Relaxed crystal structures

CaTiO3 (Pnma), relaxed in PBE:
{"group": "Pnma", "cell": {"a": 5.498, "b": 7.68, "c": 5.397}, "sites": [["Ca", "4c", 0.0429, 0.25, 0.491], ["Ti", "4a", 0, 0, 0], ["O", "4c", 0.48, 0.25, 0.5781], ["O", "8d", 0.2099, 0.541, 0.7094]]}

HfTiO4 (P2/c), relaxed in PBE:
{"group": "P2/c", "cell": {"a": 4.786, "b": 5.62, "c": 5.083, "beta": 92.45}, "sites": [["Hf", "2f", 0.5, 0.6923, 0.25], ["Ti", "2e", 0, 0.1732, 0.25], ["O", "4g", 0.221, 0.8957, 0.4419], ["O", "4g", 0.2659, 0.3858, 0.4051]]}

CeTi2O6 (C2/m), relaxed in PBE:
{"group": "C2/m", "cell": {"a": 9.935, "b": 3.781, "c": 6.975, "beta": 119.2}, "sites": [["Ce", "2a", 0, 0, 0], ["Ti", "4i", 0.8228, 0, 0.3887], ["O", "4i", 0.9754, 0, 0.307], ["O", "4i", 0.6506, 0, 0.1039], ["O", "4i", 0.2795, 0, 0.4044]]}

TiNb3O6 (R-3), relaxed in PBE:
{"group": "R-3", "cell": {"a": 7.965, "c": 14.487}, "sites": [["Nb", "18f", 0.2175, 0.1959, 0.0778], ["Ti", "6c", 0, 0, 0.2737], ["O", "18f", 0.4293, 0.1719, -0.0006], ["O", "18f", 0.1796, 0.9723, 0.1726]]}

HfNb3O6 (R-3), no spin, relaxed in PBE:
{"group": "R-3", "cell": {"a": 8.199, "c": 14.636}, "sites": [["Nb", "18f", 0.2099, 0.1888, 0.0773], ["Hf", "6c", 0, 0, 0.2749], ["O", "18f", 0.4148, 0.1715, -0.0028], ["O", "18f", 0.1818, 0.9777, 0.1719]]}

TiTa3O6 (R-3), relaxed in PBE:
{"group": "R-3", "cell": {"a": 7.951, "c": 14.527}, "sites": [["Ta", "18f", 0.2172, 0.1948, 0.0775], ["Ti", "6c", 0, 0, 0.2745], ["O", "18f", 0.4295, 0.1701, -0.0013], ["O", "18f", 0.1812, 0.9723, 0.1731]]}

HfTa3O6 (R-3), no spin, relaxed in PBE:
{"group": "R-3", "cell": {"a": 8.194, "c": 14.652}, "sites": [["Ta", "18f", 0.209, 0.1875, 0.0769], ["Hf", "6c", 0, 0, 0.2756], ["O", "18f", 0.4156, 0.1705, -0.0031], ["O", "18f", 0.1834, 0.978, 0.1725]]}

HfTiTa2O6 (P-1), relaxed in PBE:
{"group": "P-1", "cell": {"a": 6.685, "b": 6.757, "c": 6.658, "alpha": 75.03, "beta": 75.54, "gamma": 74.86}, "sites": [["Hf", "2i", 0.2838, 0.2715, 0.2812], ["Ti", "2i", 0.3042, 0.0545, 0.8889], ["Ta", "2i", 0.8859, 0.2971, 0.0515], ["Ta", "2i", 0.0552, 0.8883, 0.2858], ["O", "2i", 0.4074, 0.7481, 0.8252], ["O", "2i", 0.8262, 0.4149, 0.7433], ["O", "2i", 0.7521, 0.8349, 0.4036], ["O", "2i", 0.3529, 0.9648, 0.2013], ["O", "2i", 0.1979, 0.3538, 0.9713], ["O", "2i", 0.9649, 0.1955, 0.3563]]}

TiTa2O3 (P4/mmm), relaxed in PBE:
{"group": "P4/mmm", "cell": {"a": 4.2, "c": 4.157}, "sites": [["Ti", "1c", 0.5, 0.5, 0], ["Ta", "2e", 0, 0.5, 0.5], ["O", "2f", 0, 0.5, 0], ["O", "1b", 0, 0, 0.5]]}

TaO (Pm-3m), no spin, relaxed in PBE:
{"group": "Pm-3m", "cell": {"a": 4.233}, "sites": [["Ta", "3c", 0, 0.5, 0.5], ["O", "3d", 0.5, 0, 0]]}

Ti2Ta7O9 (P4/mmm), relaxed in PBE:
{"group": "P4/mmm", "cell": {"a": 4.211, "c": 12.553}, "sites": [["Ta", "1c", 0.5, 0.5, 0], ["Ti", "2h", 0.5, 0.5, 0.3353], ["Ta", "4i", 0, 0.5, 0.1703], ["Ta", "2e", 0, 0.5, 0.5], ["O", "2f", 0, 0.5, 0], ["O", "4i", 0, 0.5, 0.3342], ["O", "2g", 0, 0, 0.1672], ["O", "1b", 0, 0, 0.5]]}

Ti2Ta7O9 (C2/m), relaxed in PBE:
{"group": "C2/m", "cell": {"a": 10.277, "b": 5.952, "c": 7.276, "beta": 90.35}, "sites": [["Ta", "2b", 0, 0.5, 0], ["Ta", "4e", 0.25, 0.25, 0], ["Ti", "4i", 0.8325, 0, 0.3345], ["Ta", "8j", 0.5848, 0.2492, 0.3345], ["O", "2d", 0, 0.5, 0.5], ["O", "4f", 0.25, 0.25, 0.5], ["O", "4i", 0.8333, 0, 0.8331], ["O", "8j", 0.5834, 0.2517, 0.8323]]}
